Relaxed point defects in PbWO4 (I41/a)

Each is one defect in a periodic cell, named by the atoms that it adds and removes. Nearby atoms may have rearranged, and its site needn't be the most stable one. Unless it was free, the lattice is the bulk crystal's, which may come from another functional.

One W vacancy (O40Pb10W9, charge -6), loosely relaxed in r2SCAN:
59
Lattice="-8.222 -2.7407 6.0146 -8.222 -2.7407 -6.0146 2.7407 -8.222 6.0146" pbc="T T T"
O -6.167 -2.831 -3.604
O -7.602 -5.332 -2.22
Pb -5.647 -6.733 -1.516
W -8.388 -3.918 -1.242
O -4.043 -4.804 -0.498
O -6.898 -3.252 -0.547
O -7.093 -8.817 -0.322
O -9.349 -5.262 -0.269
O -9.622 -7.711 0.526
O -12.305 -5.991 0.528
O -3.967 -2.052 0.494
O -4.016 -7.532 0.597
O -6.845 -6.124 0.57
O -1.464 -0.686 0.594
Pb -10.948 -4.085 1.209
W -8.264 -6.868 1.391
W -13.662 -6.831 1.394
Pb -5.484 -9.593 1.5
W -2.756 -6.807 1.613
W -2.723 -1.413 1.611
Pb -5.508 -4.1 1.792
O -8.95 -10.958 2.433
O -2.011 -8.224 2.433
O -7.54 -8.129 2.407
O -13.021 -8.076 2.509
O -8.905 -5.624 2.507
O -3.602 -5.451 2.479
O -1.88 -2.771 2.473
O -6.822 -2.718 3.188
O -6.258 -11.205 3.324
O -4.705 -7.981 3.327
O -1.153 -5.721 3.27
O -4.329 -2.5 3.27
O -10.269 -8.153 3.505
O -11.659 -5.55 3.503
O -11.819 -11.009 3.552
O -6.1 -5.629 3.796
W -11.154 -12.501 4.245
W 0.19 -6.684 4.245
Pb -8.344 -9.759 4.515
Pb -2.624 -9.424 4.516
W -10.964 -6.85 4.509
Pb -8.057 -4.229 4.501
Pb -2.742 -4.112 4.509
W -5.313 -7.042 4.773
O -9.737 -11.716 5.22
O -1.225 -7.465 5.223
O -6.803 -7.707 5.47
O -9.66 -6.153 5.512
O -12.089 -13.106 5.695
O -4.347 -5.7 5.742
O -6.831 -10.992 5.829
O -4.129 -8.191 5.832
O -9.735 -8.906 6.511
O -6.855 -4.837 6.585
Pb -2.753 -6.877 7.226
Pb -8.196 -6.865 7.805
O -6.885 -8.242 9.203
O -7.369 -10.917 9.566

One W vacancy (O40Pb10W9, charge -5, atomic moments summing to 0.9 μB), loosely relaxed in r2SCAN:
59
Lattice="-8.222 -2.7407 6.0146 -8.222 -2.7407 -6.0146 2.7407 -8.222 6.0146" pbc="T T T"
O -6.171 -2.832 -3.598
O -7.599 -5.327 -2.227
Pb -5.643 -6.718 -1.508
W -8.394 -3.931 -1.253
O -4.045 -4.803 -0.505
O -6.929 -3.234 -0.543
O -7.084 -8.809 -0.334
O -9.349 -5.255 -0.258
O -9.617 -7.709 0.525
O -12.304 -5.993 0.533
O -3.967 -2.052 0.49
O -4.019 -7.534 0.59
O -6.844 -6.123 0.572
O -1.462 -0.683 0.592
Pb -10.97 -4.089 1.215
W -8.262 -6.866 1.398
W -13.666 -6.832 1.402
Pb -5.483 -9.592 1.5
W -2.755 -6.81 1.604
W -2.725 -1.41 1.606
Pb -5.502 -4.111 1.786
O -8.95 -10.956 2.433
O -2.007 -8.23 2.425
O -7.539 -8.131 2.411
O -13.021 -8.073 2.517
O -8.908 -5.622 2.512
O -3.599 -5.455 2.477
O -1.88 -2.771 2.471
O -6.806 -2.77 3.197
O -6.271 -11.198 3.336
O -4.696 -7.987 3.33
O -1.146 -5.726 3.258
O -4.33 -2.495 3.267
O -10.264 -8.154 3.51
O -11.66 -5.542 3.504
O -11.837 -11.037 3.555
O -6.107 -5.638 3.79
W -11.145 -12.507 4.258
W 0.183 -6.681 4.252
Pb -8.362 -9.755 4.51
Pb -2.611 -9.424 4.508
W -10.962 -6.846 4.508
Pb -8.055 -4.246 4.506
Pb -2.741 -4.115 4.508
W -5.31 -7.037 4.763
O -9.743 -11.708 5.232
O -1.215 -7.473 5.226
O -6.779 -7.727 5.472
O -9.655 -6.148 5.507
O -12.091 -13.119 5.694
O -4.352 -5.704 5.75
O -6.891 -11.004 5.828
O -4.08 -8.178 5.824
O -9.738 -8.903 6.501
O -6.858 -4.842 6.589
Pb -2.737 -6.875 7.232
Pb -8.199 -6.85 7.798
O -6.894 -8.187 9.206
O -7.348 -10.889 9.556

One interstitial W atom (O40Pb10W11, charge +6), loosely relaxed in r2SCAN:
61
Lattice="-8.222 -2.7407 6.0146 -8.222 -2.7407 -6.0146 2.7407 -8.222 6.0146" pbc="T T T"
O -6.329 -2.76 -3.509
O -9.466 -3.524 -2.793
O -7.408 -5.687 -2.401
W -8.327 -4.389 -1.595
Pb -5.422 -7.004 -1.479
O -3.905 -4.507 -0.702
O -7.231 -3.34 -0.702
O -14.919 -4.998 -0.574
O -6.922 -8.769 -0.537
O -9.483 -5.1 -0.465
O -12.445 -5.854 0.438
O -9.441 -7.878 0.457
O -3.906 -7.78 0.521
O -1.617 -0.543 0.573
O -7.2 -6.031 0.762
W -2.74 -4.122 0.789
O -3.701 -2.389 0.769
Pb -5.491 -9.637 1.296
Pb -10.892 -3.914 1.415
Pb -6.018 -4.065 1.457
W -8.362 -7.055 1.627
W -13.545 -6.661 1.604
W -2.952 -7.036 1.778
W -2.598 -1.229 1.843
O -3.699 -5.141 2.055
O -1.793 -3.134 2.064
O -9.085 -10.875 2.411
O -1.885 -8.263 2.43
O -7.343 -8.208 2.524
O -7.682 -2.807 2.507
O -12.546 -7.738 2.752
O -9.362 -5.968 2.767
O -10.117 -8.337 3.209
O -4.294 -7.476 3.163
O -11.795 -5.365 3.217
O -0.949 -5.728 3.504
O -4.334 -2.391 3.479
O -11.668 -11.149 3.583
O -6.308 -5.282 3.604
W -10.962 -6.857 3.798
W -5.396 -6.598 4.391
Pb -2.625 -9.689 4.543
Pb -8.266 -3.975 4.538
W -10.816 -12.34 4.584
Pb -8.327 -9.481 4.56
W -0.081 -6.849 4.589
Pb -2.722 -4.132 4.641
O -6.486 -7.637 5.303
O -9.797 -6.479 5.326
O -1.328 -7.778 5.51
O -4.217 -5.904 5.505
O -9.639 -11.384 5.556
O -4.093 -9.098 6.549
O -6.858 -10.098 6.558
O -10.033 -8.619 6.768
O -6.486 -4.959 6.777
Pb -2.807 -7.041 7.409
W -5.471 -9.6 7.543
Pb -7.688 -6.928 7.511
O -5.985 -8.168 8.525
O -7.472 -10.787 9.585

One interstitial W atom (O40Pb10W11, charge +5, atomic moments summing to 0.9 μB), loosely relaxed in r2SCAN:
61
Lattice="-8.222 -2.7407 6.0146 -8.222 -2.7407 -6.0146 2.7407 -8.222 6.0146" pbc="T T T"
O -6.312 -2.775 -3.511
O -9.43 -3.47 -2.779
O -7.419 -5.665 -2.423
W -8.32 -4.368 -1.592
Pb -5.413 -6.974 -1.487
O -3.872 -4.603 -0.712
O -7.198 -3.341 -0.7
O -14.956 -5.017 -0.557
O -6.882 -8.763 -0.514
O -9.477 -5.084 -0.459
O -9.419 -7.865 0.44
O -12.46 -5.867 0.425
O -3.973 -7.816 0.512
O -1.547 -0.516 0.578
O -7.137 -6.016 0.729
O -3.639 -2.316 0.71
W -2.731 -4.134 0.872
Pb -5.497 -9.637 1.34
Pb -11.008 -9.763 1.402
Pb -10.913 -3.928 1.424
Pb -5.941 -4.054 1.465
W -8.332 -7.018 1.592
W -13.576 -6.692 1.571
W -2.989 -7.054 1.749
W -2.572 -1.225 1.811
O -3.643 -5.225 2.19
O -1.867 -3.081 2.202
O -9.068 -10.881 2.425
O -7.355 -8.181 2.528
O -1.906 -8.248 2.463
O -7.644 -2.806 2.495
O -12.577 -7.745 2.703
O -9.331 -5.946 2.706
O -10.123 -8.324 3.233
O -4.352 -7.555 3.157
O -11.776 -5.357 3.257
O -0.84 -5.657 3.51
O -4.424 -2.43 3.485
O -11.703 -11.153 3.586
O -6.304 -5.303 3.581
W -10.962 -6.852 3.866
W -5.411 -6.631 4.376
Pb -2.598 -9.669 4.519
Pb -8.346 -9.499 4.519
Pb -8.273 -4.009 4.528
W -10.863 -12.355 4.592
W -0.037 -6.823 4.591
Pb -2.728 -4.134 4.649
O -6.522 -7.64 5.298
O -9.831 -6.379 5.306
O -1.309 -7.737 5.492
O -4.222 -5.94 5.488
O -9.674 -11.407 5.56
O -6.84 -10.127 6.548
O -4.101 -9.071 6.546
O -10.095 -8.686 6.712
O -6.543 -4.973 6.745
W -5.468 -9.603 7.54
Pb -7.756 -6.943 7.525
O -6.016 -8.173 8.511
O -7.442 -10.769 9.581

O in place of one W atom (O41Pb10W9, charge -4), loosely relaxed in r2SCAN:
60
Lattice="-8.222 -2.7407 6.0146 -8.222 -2.7407 -6.0146 2.7407 -8.222 6.0146" pbc="T T T"
O -6.272 -2.945 -3.463
O -7.368 -5.401 -2.5
Pb -5.45 -6.847 -1.494
W -8.128 -4.077 -1.53
O -6.904 -8.971 -0.608
O -4.155 -4.986 -0.637
O -9.367 -4.816 -0.482
O -6.899 -3.308 -0.516
O -6.946 -6.204 0.444
O -4.037 -2.088 0.524
O -9.563 -7.563 0.595
O -4.188 -7.567 0.562
O -12.461 -6.003 0.563
O -1.532 -0.664 0.665
Pb -5.488 -9.654 1.491
W -13.69 -6.891 1.493
W -8.19 -6.894 1.52
Pb -10.945 -4.07 1.531
W -2.884 -6.858 1.571
W -2.796 -1.431 1.655
Pb -5.512 -4.061 1.825
O -7.423 -8.233 2.418
O -1.872 -8.083 2.429
O -8.964 -10.962 2.479
O -12.893 -8.185 2.468
O -8.802 -5.55 2.543
O -3.435 -5.441 2.526
O -1.788 -2.673 2.547
O -4.504 -7.92 3.239
O -6.776 -2.757 3.195
O -4.295 -2.486 3.263
O -11.829 -11.005 3.53
O -10.116 -8.118 3.525
O -11.684 -5.656 3.498
O -6.223 -10.996 3.564
O -0.81 -5.376 3.597
O -6.034 -5.644 3.674
W 0.113 -6.85 4.248
W -11.123 -12.476 4.266
W -11.001 -6.931 4.528
Pb -8.058 -4.136 4.496
Pb -2.699 -4.021 4.524
Pb -8.326 -9.678 4.56
Pb -2.703 -9.476 4.574
W -5.238 -7.015 4.673
O -9.772 -11.689 5.238
O -1.261 -7.497 5.248
O -6.768 -7.661 5.332
O -9.827 -6.161 5.628
O -4.25 -5.722 5.619
O -12.139 -13.057 5.661
O -4.152 -8.222 5.819
O -9.94 -8.859 6.462
O -6.805 -4.9 6.58
O -7.287 -10.301 6.711
Pb -2.849 -6.877 7.244
Pb -8.273 -6.898 7.544
O -6.314 -9.749 7.624
O -7.038 -8.857 8.537
O -7.485 -11.177 9.622

O in place of one W atom (O41Pb10W9, charge -6), loosely relaxed in r2SCAN:
60
Lattice="-8.222 -2.7407 6.0146 -8.222 -2.7407 -6.0146 2.7407 -8.222 6.0146" pbc="T T T"
O -6.123 -2.882 -3.531
O -8.826 -3.212 -2.982
O -7.481 -5.517 -2.276
Pb -5.556 -6.818 -1.468
W -8.23 -4.036 -1.477
O -6.829 -3.36 -0.617
O -4.084 -4.79 -0.523
O -9.427 -4.912 -0.42
O -7.11 -8.831 -0.256
O -12.342 -6.009 0.543
O -1.402 -0.651 0.494
O -9.544 -7.57 0.579
O -6.861 -6.159 0.626
O -3.919 -2.015 0.561
O -4.047 -7.461 0.704
Pb -11.009 -4.021 1.318
W -13.647 -6.878 1.44
Pb -5.463 -9.588 1.537
W -8.185 -6.92 1.556
W -2.586 -1.403 1.587
W -2.789 -6.778 1.755
Pb -5.525 -4.088 1.872
O -1.984 -8.257 2.44
O -1.846 -2.83 2.431
O -8.821 -11.024 2.504
O -12.977 -8.138 2.526
O -7.485 -8.221 2.553
O -8.833 -5.602 2.573
O -3.626 -5.411 2.624
O -6.826 -2.67 3.226
O -1.151 -5.799 3.257
O -10.284 -7.998 3.448
O -4.595 -7.952 3.378
O -4.342 -2.609 3.436
O -11.723 -10.986 3.598
O -11.685 -5.443 3.589
O -6.074 -5.627 3.786
W -11.143 -12.511 4.318
W 0.195 -6.701 4.295
W -10.996 -6.78 4.542
Pb -2.744 -4.05 4.521
Pb -8.579 -9.673 4.584
Pb -2.655 -9.415 4.564
Pb -8.074 -4.201 4.552
W -5.29 -7.017 4.8
O -6.553 -10.552 5.182
O -9.732 -11.737 5.313
O -1.269 -7.422 5.281
O -6.81 -7.624 5.469
O -9.679 -6.124 5.559
O -12.136 -13.062 5.743
O -4.307 -5.679 5.745
O -4.161 -8.166 5.921
O -7.098 -10.384 6.56
O -9.882 -8.786 6.603
O -6.846 -4.852 6.618
Pb -2.722 -6.86 7.202
Pb -8.168 -7.038 7.729
O -6.873 -8.304 9.266
O -7.396 -10.968 9.668

O in place of one W atom (O41Pb10W9, charge -5, atomic moments summing to 0.9 μB), loosely relaxed in r2SCAN:
60
Lattice="-8.222 -2.7407 6.0146 -8.222 -2.7407 -6.0146 2.7407 -8.222 6.0146" pbc="T T T"
O -6.177 -2.949 -3.536
O -8.953 -3.005 -2.703
O -7.471 -5.455 -2.304
Pb -5.541 -6.876 -1.496
W -8.196 -4.045 -1.433
O -4.058 -4.762 -0.568
O -6.808 -3.332 -0.571
O -9.445 -4.863 -0.417
O -7.094 -8.86 -0.282
O -3.912 -2.051 0.507
O -9.547 -7.562 0.558
O -6.906 -6.143 0.607
O -12.309 -5.995 0.591
O -1.385 -0.649 0.575
O -4.034 -7.456 0.674
W -13.654 -6.905 1.422
Pb -11.139 -4.097 1.398
Pb -5.456 -9.578 1.519
W -8.207 -6.92 1.552
W -2.631 -1.414 1.58
W -2.756 -6.781 1.707
Pb -5.531 -4.077 1.808
O -8.897 -11.009 2.448
O -2.036 -8.305 2.408
O -12.987 -8.168 2.504
O -7.488 -8.241 2.524
O -3.6 -5.391 2.529
O -1.818 -2.776 2.452
O -8.891 -5.62 2.576
O -1.165 -5.849 3.212
O -6.814 -2.642 3.192
O -4.627 -7.931 3.377
O -4.326 -2.591 3.388
O -10.232 -8.085 3.483
O -11.668 -5.481 3.478
O -11.731 -10.967 3.59
O -6.106 -5.614 3.749
W -11.126 -12.503 4.286
W 0.168 -6.72 4.291
Pb -8.53 -9.692 4.451
W -10.971 -6.79 4.486
Pb -8.064 -4.177 4.517
Pb -2.756 -4.05 4.479
Pb -2.703 -9.406 4.586
W -5.324 -6.986 4.777
O -9.7 -11.719 5.27
O -1.284 -7.427 5.284
O -6.844 -7.635 5.432
O -9.688 -6.118 5.525
O -12.079 -13.072 5.725
O -6.449 -10.444 5.652
O -4.352 -5.648 5.728
O -4.195 -8.149 5.917
O -9.804 -8.869 6.539
O -6.851 -4.875 6.594
O -6.744 -10.429 6.969
Pb -2.768 -6.863 7.21
Pb -8.169 -7.062 7.685
O -6.896 -8.299 9.25
O -7.432 -10.995 9.681

Pb in place of one O atom (O39Pb11W10, charge +2), loosely relaxed in r2SCAN:
60
Lattice="-8.222 -2.7407 6.0146 -8.222 -2.7407 -6.0146 2.7407 -8.222 6.0146" pbc="T T T"
O -6.313 -2.956 -3.399
O -7.515 -5.393 -2.503
W -8.235 -4.072 -1.513
Pb -5.471 -6.85 -1.442
O -3.934 -4.948 -0.593
O -6.929 -8.858 -0.475
O -9.478 -4.814 -0.488
O -7.035 -3.283 -0.413
O -3.995 -2.241 0.429
O -9.511 -7.616 0.494
O -3.922 -7.721 0.56
O -12.497 -6.144 0.605
O -6.98 -6.059 0.596
O -1.376 -0.7 0.552
Pb -5.119 -4.377 1.425
W -2.794 -1.376 1.436
Pb -10.921 -9.575 1.52
Pb -5.498 -9.621 1.496
Pb -11.083 -4.191 1.488
W -2.7 -6.989 1.635
W -13.745 -6.948 1.606
W -8.221 -6.916 1.552
Pb -0.3 -4.071 1.752
Pb -7.859 -2.912 1.937
O -9.08 -11.077 2.411
O -7.426 -8.241 2.463
O -2.134 -2.635 2.525
O -1.791 -8.262 2.56
O -12.91 -8.198 2.572
O -9.013 -5.716 2.617
O -3.42 -5.588 2.553
O -5.245 -2.562 3.229
O -4.386 -8.015 3.291
O -6.168 -5.69 3.41
O -6.323 -11.028 3.546
O -10.148 -8.143 3.453
O -11.745 -5.581 3.502
O -0.795 -5.659 3.587
O -11.768 -10.874 3.658
Pb -8.342 -9.729 4.434
W -10.912 -6.869 4.438
W -5.27 -6.876 4.352
W -11.092 -12.311 4.485
Pb -2.654 -9.643 4.512
W 0.106 -6.934 4.497
Pb -2.695 -4.113 4.698
Pb -8.194 -4.35 4.81
O -6.566 -7.851 5.244
O -9.6 -11.828 5.364
O -4.134 -5.966 5.382
O -12.351 -13.107 5.486
O -1.079 -7.804 5.518
O -9.662 -6.146 5.516
O -4.262 -8.401 6.426
O -7.037 -10.131 6.587
O -9.731 -8.97 6.592
O -6.765 -5.047 6.616
W -5.955 -8.7 7.006
O -6.286 -8.184 8.667
O -7.215 -10.893 9.526

Pb in place of one O atom (O39Pb11W10, charge -4), loosely relaxed in r2SCAN:
60
Lattice="-8.222 -2.7407 6.0146 -8.222 -2.7407 -6.0146 2.7407 -8.222 6.0146" pbc="T T T"
O -6.343 -2.805 -3.455
O -7.435 -5.433 -2.538
Pb -5.527 -6.998 -1.612
W -8.225 -4.112 -1.6
O -4.249 -5.001 -0.702
O -6.994 -3.266 -0.648
O -9.403 -4.875 -0.487
O -7.027 -8.688 -0.289
O -9.44 -7.878 0.33
O -6.882 -6.06 0.515
O -12.334 -6.007 0.488
O -1.623 -0.678 0.501
O -4.065 -7.636 0.591
O -4.155 -2.178 0.617
W -8.102 -7.112 1.335
Pb -11.061 -9.726 1.47
Pb -5.428 -9.686 1.5
W -2.682 -6.94 1.507
Pb -5.42 -4.369 1.552
W -2.847 -1.414 1.558
W -13.477 -6.695 1.666
Pb -10.439 -3.894 1.672
O -7.334 -8.312 2.418
O -1.853 -8.233 2.425
O -9.095 -11.037 2.482
O -8.945 -6.039 2.464
O -3.357 -5.752 2.648
O -1.989 -2.645 2.553
O -12.735 -8.065 2.659
Pb -7.646 -2.779 2.661
O -11.988 -5.69 3.126
O -6.364 -11.111 3.44
O -10.229 -8.316 3.45
O -4.566 -8.324 3.464
O -6.006 -5.841 3.558
O -0.752 -5.417 3.572
O -4.548 -2.595 3.613
O -11.723 -10.966 3.712
W -11.284 -7.04 4.17
Pb -8.388 -9.562 4.442
Pb -2.674 -9.594 4.46
Pb -2.786 -4.073 4.547
W -10.923 -12.327 4.6
W -5.205 -7.061 4.622
W -0.184 -6.653 4.743
Pb -8.097 -4.832 4.675
O -10.196 -6.095 5.199
O -9.652 -11.456 5.516
O -6.713 -7.623 5.502
O -1.511 -7.631 5.511
O -4.038 -5.978 5.5
O -12.035 -13.105 5.747
O -4.299 -8.517 6.143
O -7.232 -10.201 6.401
O -9.752 -8.764 6.503
O -6.438 -4.911 6.757
W -5.811 -9.24 7.032
Pb -8.186 -6.736 7.497
O -6.351 -7.895 8.253
O -7.654 -10.623 9.774

Pb in place of one O atom (O39Pb11W10, charge -3, atomic moments summing to 0.9 μB), loosely relaxed in r2SCAN:
60
Lattice="-8.222 -2.7407 6.0146 -8.222 -2.7407 -6.0146 2.7407 -8.222 6.0146" pbc="T T T"
O -6.321 -2.806 -3.457
O -7.433 -5.434 -2.545
Pb -5.507 -6.996 -1.562
W -8.22 -4.121 -1.595
O -4.26 -4.998 -0.732
O -6.983 -3.283 -0.641
O -9.402 -4.887 -0.485
O -7.034 -8.706 -0.282
O -9.446 -7.86 0.348
O -6.89 -6.085 0.515
O -12.335 -6.016 0.51
O -1.582 -0.712 0.486
O -4.067 -7.632 0.59
O -4.145 -2.168 0.605
W -8.113 -7.108 1.355
Pb -11.059 -9.75 1.479
Pb -5.423 -9.698 1.493
W -2.697 -6.932 1.522
Pb -5.42 -4.33 1.517
W -2.828 -1.416 1.542
Pb -10.484 -3.891 1.619
W -13.497 -6.72 1.657
O -7.328 -8.303 2.419
O -1.855 -8.222 2.435
O -9.065 -11.033 2.464
O -8.933 -6.023 2.486
O -1.997 -2.658 2.544
O -12.742 -8.074 2.637
O -3.365 -5.723 2.644
Pb -7.633 -2.787 2.674
O -11.96 -5.687 3.146
O -6.352 -11.114 3.447
O -10.232 -8.305 3.42
O -4.555 -8.275 3.444
O -6.023 -5.818 3.56
O -0.763 -5.4 3.589
O -4.563 -2.586 3.601
O -11.681 -10.958 3.725
W -11.267 -7.034 4.175
Pb -8.395 -9.568 4.441
Pb -2.681 -9.602 4.47
Pb -2.794 -4.065 4.547
W -10.901 -12.323 4.614
W -5.229 -7.046 4.597
W -0.18 -6.657 4.732
Pb -8.119 -4.83 4.679
O -10.19 -6.144 5.256
O -9.607 -11.487 5.53
O -6.725 -7.615 5.471
O -1.484 -7.635 5.525
O -4.046 -6.01 5.49
O -12.025 -13.089 5.753
O -4.349 -8.54 6.105
O -7.227 -10.188 6.384
O -9.753 -8.784 6.511
O -6.463 -4.895 6.728
W -5.833 -9.216 7.075
Pb -8.247 -6.771 7.541
O -6.345 -7.886 8.274
O -7.648 -10.595 9.735

Pb in place of one W atom (O40Pb11W9, charge -4), loosely relaxed in r2SCAN:
60
Lattice="-8.222 -2.7407 6.0146 -8.222 -2.7407 -6.0146 2.7407 -8.222 6.0146" pbc="T T T"
O -6.224 -2.768 -3.532
O -7.526 -5.189 -2.196
Pb -5.638 -6.765 -1.511
W -8.4 -3.907 -1.218
O -6.976 -8.776 -0.452
O -4 -4.873 -0.492
O -9.511 -5.149 -0.406
O -6.988 -3.199 -0.338
O -9.523 -7.671 0.533
O -4.085 -7.595 0.521
O -12.4 -6.032 0.533
O -3.991 -2.102 0.474
O -1.397 -0.625 0.516
O -6.916 -6.119 0.602
Pb -10.951 -9.596 1.307
Pb -10.967 -4.114 1.312
Pb -5.48 -9.592 1.498
W -8.236 -6.904 1.517
W -13.683 -6.801 1.52
W -2.79 -6.835 1.484
W -2.687 -1.387 1.482
Pb -5.482 -4.12 1.69
O -8.949 -11.03 2.401
O -2.008 -8.157 2.398
O -7.476 -8.195 2.482
O -12.968 -8.101 2.532
O -8.955 -5.606 2.528
O -3.559 -5.549 2.468
O -1.921 -2.675 2.465
O -6.923 -2.75 2.996
O -11.872 -11.104 3.329
O -1.036 -5.562 3.406
O -4.445 -2.662 3.409
O -6.294 -11.088 3.454
O -10.198 -8.112 3.494
O -4.666 -8.104 3.459
O -11.726 -5.597 3.489
O -6.17 -5.778 3.817
W -11.167 -12.512 4.218
W 0.205 -6.672 4.22
Pb -8.305 -9.748 4.514
Pb -2.658 -9.439 4.513
W -10.963 -6.853 4.506
Pb -8.065 -4.197 4.502
Pb -2.74 -4.114 4.509
W -5.301 -7.059 4.799
O -9.891 -11.636 5.198
O -1.078 -7.542 5.201
O -9.708 -6.087 5.523
O -12.214 -13.145 5.558
O -4.188 -5.819 5.612
O -6.714 -7.762 5.682
O -6.856 -10.893 6.016
O -4.105 -8.296 6.021
O -9.715 -8.858 6.486
O -6.782 -4.841 6.617
Pb -5.482 -9.594 7.518
Pb -8.219 -6.846 7.708
O -6.779 -8.218 9.016
O -7.311 -10.825 9.355

W in place of one O atom (O39Pb10W11, charge +4), loosely relaxed in r2SCAN:
60
Lattice="-8.222 -2.7407 6.0146 -8.222 -2.7407 -6.0146 2.7407 -8.222 6.0146" pbc="T T T"
O -6.401 -3.003 -3.478
O -9.899 -4.9 -3.182
O -7.457 -5.579 -2.523
W -8.353 -4.133 -1.835
Pb -5.661 -6.739 -1.502
O -6.789 -3.59 -0.728
O -3.835 -4.865 -0.596
O -6.968 -8.739 -0.506
O -9.595 -4.734 -0.489
O -14.945 -5.089 -0.314
O -4.081 -7.457 0.54
O -9.541 -7.773 0.594
O -12.474 -5.999 0.569
O -7.315 -6.04 0.619
W -8.02 -4.15 0.651
O -3.843 -2.301 0.825
Pb -10.958 -9.642 1.342
Pb -5.479 -9.43 1.509
W -13.731 -6.905 1.5
W -2.768 -6.799 1.532
Pb -5.123 -4.11 1.614
Pb -11.299 -3.997 1.563
W -2.63 -1.23 1.6
W -8.498 -6.955 1.768
O -9 -5.162 2.229
O -3.424 -5.351 2.445
O -8.986 -10.919 2.473
O -2.144 -8.176 2.521
O -7.43 -8.141 2.544
O -12.852 -8.047 2.552
O -9.884 -7.533 3.228
O -0.82 -5.72 3.545
O -6.159 -10.716 3.632
O -4.716 -7.973 3.55
O -6.314 -5.588 3.577
O -11.756 -5.296 3.639
O -4.665 -3.02 3.687
Pb -2.891 -9.599 4.413
W -11.051 -12.675 4.514
Pb -8.136 -9.59 4.512
W -10.919 -6.639 4.464
W 0.029 -6.908 4.567
W -5.521 -6.798 4.618
Pb -2.662 -4.185 4.606
Pb -8.261 -4.135 4.669
O -9.949 -11.516 5.238
O -6.771 -7.72 5.544
O -9.697 -5.928 5.545
O -1.249 -7.741 5.56
O -4.154 -6.029 5.553
O -4.27 -8.824 6.516
O 1.303 -8.689 6.513
O -6.689 -5.085 6.497
O -9.633 -8.973 6.557
O -6.365 -10.688 6.743
Pb -8.178 -6.968 7.527
W -5.276 -9.553 7.746
O -6.313 -8.316 8.518
O -3.915 -9.312 9.166
O -7.32 -10.821 9.53

W in place of one O atom (O39Pb10W11, charge -2), loosely relaxed in r2SCAN:
60
Lattice="-8.222 -2.7407 6.0146 -8.222 -2.7407 -6.0146 2.7407 -8.222 6.0146" pbc="T T T"
O -6.452 -2.998 -3.29
O -7.31 -5.447 -2.53
W -8.02 -3.952 -1.739
Pb -5.535 -6.865 -1.482
Pb -10.983 -6.702 -1.313
O -4.151 -4.968 -0.704
O -9.297 -4.862 -0.633
O -6.621 -3.287 -0.632
O -7.209 -8.538 -0.232
O -6.856 -5.987 0.345
O -9.691 -7.606 0.531
O -3.994 -1.988 0.491
O -12.619 -6.086 0.569
O -4.233 -7.396 0.773
W -7.925 -3.954 0.832
W -8.083 -7.089 1.167
Pb -11.087 -9.708 1.485
W -2.688 -1.232 1.451
Pb -5.451 -9.542 1.558
W -13.786 -6.925 1.631
Pb -5.189 -4.093 1.643
Pb -10.919 -3.998 1.553
W -2.785 -6.854 1.681
O -8.663 -5.589 2.108
O -2.006 -8.333 2.315
O -7.391 -8.14 2.425
O -1.843 -2.515 2.374
O -12.923 -8.278 2.452
O -9.003 -11.072 2.558
O -3.266 -5.831 3.054
O -0.442 -5.919 3.326
O -11.805 -5.734 3.359
O -6.003 -5.56 3.426
O -6.316 -10.87 3.532
O -10.168 -8.178 3.472
O -11.664 -10.933 3.585
O -4.669 -8.219 3.644
O -4.755 -2.608 3.611
Pb -8.063 -3.788 3.894
W -11.021 -6.936 4.432
Pb -8.187 -9.54 4.542
W 0.209 -7.019 4.533
W -5.412 -6.825 4.515
W -10.898 -12.202 4.572
Pb -2.652 -9.543 4.563
O -6.882 -7.426 5.33
O -1.289 -7.425 5.424
O -9.582 -11.437 5.513
O -9.833 -6.102 5.488
O -12.171 -12.862 5.615
O -4.261 -6.063 5.658
O 1.189 -8.502 6.447
O -9.957 -8.663 6.587
O -6.813 -4.869 6.612
O -4.463 -8.895 6.723
O -7.407 -9.637 6.846
Pb -8.327 -6.89 7.297
W -5.748 -9.906 7.558
O -6.013 -9.642 9.456
O -7.801 -11.43 9.81

W in place of one O atom (O39Pb10W11, charge -1, atomic moments summing to 0.8 μB), loosely relaxed in r2SCAN:
60
Lattice="-8.222 -2.7407 6.0146 -8.222 -2.7407 -6.0146 2.7407 -8.222 6.0146" pbc="T T T"
O -6.436 -3.013 -3.296
O -7.389 -5.443 -2.514
W -8.002 -3.932 -1.705
Pb -5.543 -6.89 -1.463
O -9.324 -4.734 -0.564
O -6.59 -3.301 -0.601
O -4.105 -4.958 -0.549
O -7.208 -8.532 -0.215
O -6.887 -6.003 0.337
O -3.973 -2.018 0.441
O -9.686 -7.637 0.569
O -4.156 -7.502 0.594
O -12.583 -6.112 0.556
W -7.918 -4.001 0.868
W -8.088 -7.106 1.199
W -2.67 -1.195 1.372
Pb -11.101 -9.749 1.512
W -2.759 -6.826 1.502
Pb -5.437 -9.542 1.574
W -13.78 -6.926 1.612
Pb -10.938 -3.992 1.564
Pb -5.155 -3.968 1.645
O -8.669 -5.604 2.131
O -1.824 -2.448 2.314
O -12.968 -8.29 2.444
O -2.001 -8.197 2.351
O -8.967 -11.024 2.471
O -7.389 -8.144 2.461
O -3.353 -5.624 2.681
O -0.503 -5.903 3.394
O -11.847 -5.77 3.426
O -6.05 -5.507 3.434
O -10.218 -8.18 3.507
O -11.684 -11.045 3.582
O -6.255 -10.819 3.573
O -4.67 -8.124 3.567
O -4.668 -2.616 3.642
Pb -8.21 -3.835 4.079
Pb -2.609 -9.532 4.525
W -11.015 -6.934 4.501
W -5.442 -6.794 4.487
W -10.921 -12.273 4.615
Pb -8.198 -9.545 4.569
W 0.198 -7.012 4.559
Pb -2.776 -4.073 4.725
O -6.859 -7.45 5.359
O -1.259 -7.468 5.508
O -9.77 -6.051 5.46
O -4.187 -6.048 5.548
O -12.21 -13.015 5.594
O -9.672 -11.437 5.582
O -9.858 -8.68 6.435
O 1.251 -8.494 6.377
O -6.808 -4.885 6.59
O -7.376 -9.744 6.847
O -4.472 -8.916 6.786
Pb -8.31 -6.819 7.316
W -5.739 -9.937 7.614
O -6.072 -9.663 9.508
O -7.855 -11.442 9.824
